Relaxed crystal structures

Sc9Ga3O2 (P-3m1), relaxed in r2SCAN:
{"group": "P-3m1", "cell": {"a": 6.168, "c": 7.554}, "sites": [["Sc", "3e", 0.5, 0, 0], ["Sc", "6i", 0.1656, 0.8344, 0.3342], ["Ga", "1a", 0, 0, 0], ["Ga", "2d", "1/3", "2/3", 0.6666], ["O", "2d", "1/3", "2/3", 0.163]]}

Ta2MnFe3 (P63/mmc), relaxed in r2SCAN:
{"group": "P6_3/mmc", "cell": {"a": 4.84, "c": 7.99}, "sites": [["Ta", "4f", "1/3", "2/3", 0.0609], ["Mn", "2a", 0, 0, 0], ["Fe", "6h", 0.83, 0.66, 0.25]]}

Ta2MnFe3 (P63/mmc), relaxed in PBEsol:
{"group": "P6_3/mmc", "cell": {"a": 4.733, "c": 7.706}, "sites": [["Ta", "4f", "1/3", "2/3", 0.0632], ["Mn", "2a", 0, 0, 0], ["Fe", "6h", 0.8297, 0.6594, 0.25]]}

EuNiIn4 (Cmcm), relaxed in r2SCAN:
{"group": "Cmcm", "cell": {"a": 4.48, "b": 16.996, "c": 7.152}, "sites": [["Eu", "4c", 0, 0.3802, 0.25], ["Ni", "4c", 0, 0.7238, 0.25], ["In", "4a", 0, 0, 0], ["In", "4c", 0, 0.5748, 0.25], ["In", "8f", 0, 0.1893, 0.0466]]}

YCo2B6 (Immm), relaxed in r2SCAN:
{"group": "Immm", "cell": {"a": 3.128, "b": 6.147, "c": 8.206}, "sites": [["Y", "2a", 0, 0, 0], ["Co", "4j", 0.5, 0, 0.3408], ["B", "4h", 0, 0.1448, 0.5], ["B", "8l", 0, 0.2354, 0.3048]]}

YCr2B6 (Immm), relaxed in r2SCAN:
{"group": "Immm", "cell": {"a": 3.081, "b": 6.504, "c": 8.257}, "sites": [["Y", "2a", 0, 0, 0], ["Cr", "4j", 0.5, 0, 0.3458], ["B", "4h", 0, 0.1425, 0.5], ["B", "8l", 0, 0.2376, 0.3037]]}

YCr2B6 (Immm), no spin, relaxed in r2SCAN:
{"group": "Immm", "cell": {"a": 3.064, "b": 6.464, "c": 8.261}, "sites": [["Y", "2a", 0, 0, 0], ["Cr", "4j", 0.5, 0, 0.346], ["B", "4h", 0, 0.1419, 0.5], ["B", "8l", 0, 0.2381, 0.3037]]}

YCr2B6 (Immm), relaxed in PBEsol:
{"group": "Immm", "cell": {"a": 3.049, "b": 6.412, "c": 8.25}, "sites": [["Y", "2a", 0, 0, 0], ["Cr", "4j", 0.5, 0, 0.3464], ["B", "4h", 0, 0.1421, 0.5], ["B", "8l", 0, 0.2382, 0.3036]]}

NbFe4Au (F-43m), relaxed in r2SCAN:
{"group": "F-43m", "cell": {"a": 6.87}, "sites": [["Nb", "4a", 0, 0, 0], ["Fe", "16e", 0.6261, 0.6261, 0.6261], ["Au", "4c", 0.25, 0.25, 0.25]]}

Fe3Ge (P63/mmc), relaxed in r2SCAN:
{"group": "P6_3/mmc", "cell": {"a": 5.175, "c": 4.231}, "sites": [["Fe", "6h", 0.8392, 0.6784, 0.25], ["Ge", "2c", "1/3", "2/3", 0.25]]}
